Relaxed crystal structures

K2AlF5·H2O (Cmcm), relaxed in r2SCAN:
{"group": "Cmcm", "cell": {"a": 9.046, "b": 7.992, "c": 7.487}, "sites": [["K", "8g", 0.2162, 0.2808, 0.25], ["Al", "4a", 0, 0, 0], ["O", "4c", 0, 0.5312, 0.25], ["H", "8f", 0, 0.3941, 0.6474], ["F", "4c", 0, 0.0018, 0.25], ["F", "8e", 0.1967, 0, 0], ["F", "8f", 0, 0.2238, 0.5001]]}

Tl2AlF5·H2O (Cmcm), relaxed in r2SCAN:
{"group": "Cmcm", "cell": {"a": 10.001, "b": 8.107, "c": 7.494}, "sites": [["Tl", "8g", 0.2054, 0.2999, 0.25], ["Al", "4a", 0, 0, 0], ["O", "4c", 0, 0.546, 0.25], ["H", "8f", 0, 0.3789, 0.6479], ["F", "4c", 0, -0.0088, 0.25], ["F", "8e", 0.1788, 0, 0], ["F", "8f", 0, 0.222, 0.4901]]}

TlAlF4·H2O (P-1), relaxed in r2SCAN:
{"group": "P-1", "cell": {"a": 6.565, "b": 5.035, "c": 7.135, "alpha": 92.88, "beta": 84.07, "gamma": 107.16}, "sites": [["Tl", "2i", 0.5772, 0.3059, 0.2123], ["Al", "1a", 0, 0, 0], ["Al", "1b", 0, 0, 0.5], ["F", "2i", -0.0326, 0.0881, 0.2606], ["F", "2i", 0.126, -0.2503, 0.0561], ["F", "2i", -0.2606, -0.2473, 0.0232], ["F", "2i", -0.2177, -0.3108, 0.4912], ["O", "2i", 0.1911, -0.2082, 0.3956], ["H", "2i", 0.172, -0.2434, 0.2581], ["H", "2i", 0.1894, -0.3873, 0.446]]}

LiTlAlF5 (Pc), relaxed in r2SCAN:
{"group": "Pc", "cell": {"a": 6.258, "b": 4.931, "c": 6.934, "beta": 86.75}, "sites": [["Tl", "2a", 0.5, 0.2917, 0.25], ["Li", "2a", 0.0485, 0.5322, 0.3583], ["Al", "2a", -0.0551, -0.0049, 0.0393], ["F", "2a", -0.0507, 0.1476, 0.2868], ["F", "2a", 0.0795, -0.308, 0.1023], ["F", "2a", -0.1899, 0.294, -0.0373], ["F", "2a", -0.3123, -0.1477, 0.0929], ["F", "2a", 0.1924, 0.1623, -0.0249]]}

LiTlAlF5 (Cc), relaxed in r2SCAN:
{"group": "Cc", "cell": {"a": 12.731, "b": 4.943, "c": 6.96, "beta": 92.96}, "sites": [["Li", "4a", 0, 0.0245, 0], ["Tl", "4a", 0.2312, 0.3975, 0.8505], ["Al", "4a", 0.4397, 0.0004, 0.1677], ["F", "4a", 0.0077, 0.1977, 0.7454], ["F", "4a", 0.0629, 0.3355, 0.131], ["F", "4a", 0.3141, 0.1414, 0.1942], ["F", "4a", 0.378, 0.3025, 0.5753], ["F", "4a", 0.4437, 0.1462, 0.9165]]}

Tl3Al2F9·2H2O (C2), relaxed in r2SCAN:
{"group": "C2", "cell": {"a": 17.852, "b": 4.976, "c": 6.231, "beta": 99.78}, "sites": [["Tl", "2b", 0, 0.35, 0.5], ["Tl", "4c", 0.2033, -0.2522, -0.3137], ["Al", "4c", 0.1016, 0.1397, 0.0169], ["F", "2a", 0, 0.2565, 0], ["F", "4c", 0.0657, -0.0647, -0.2221], ["F", "4c", 0.1221, 0.3965, -0.1607], ["F", "4c", 0.1249, 0.355, 0.2486], ["F", "4c", 0.193, -0.0109, 0.046], ["O", "4c", 0.0744, -0.1452, 0.2033], ["H", "4c", 0.0197, -0.1554, 0.2099], ["H", "4c", 0.0955, -0.3274, 0.1964]]}

Li3Tl2Al2F11 (P1), relaxed in r2SCAN:
{"group": "P1", "cell": {"a": 5.692, "b": 5.034, "c": 9.384, "alpha": 73.34, "beta": 79.58, "gamma": 66.23}, "sites": [["Tl", "1a", 0.3366, -0.394, 0.451], ["Tl", "1a", -0.2657, -0.0896, 0.621], ["Li", "1a", -0.3279, -0.2779, -0.0104], ["Li", "1a", 0.2945, 0.4227, -0.0512], ["Li", "1a", -0.1024, 0.4499, 0.2744], ["Al", "1a", -0.1626, 0.0361, 0.1566], ["Al", "1a", 0.1256, 0.0653, -0.1992], ["F", "1a", 0.0062, 0.1864, -0.0162], ["F", "1a", 0.0474, -0.3318, 0.1353], ["F", "1a", -0.0397, -0.1945, -0.1432], ["F", "1a", -0.4136, 0.071, 0.0537], ["F", "1a", 0.4051, -0.2441, -0.1128], ["F", "1a", -0.3435, 0.4179, 0.1742], ["F", "1a", 0.309, 0.2962, -0.2326], ["F", "1a", 0.0571, 0.0532, 0.2705], ["F", "1a", -0.1495, 0.3545, -0.2833], ["F", "1a", -0.2942, -0.1659, 0.3259], ["F", "1a", 0.2452, -0.0323, -0.378]]}
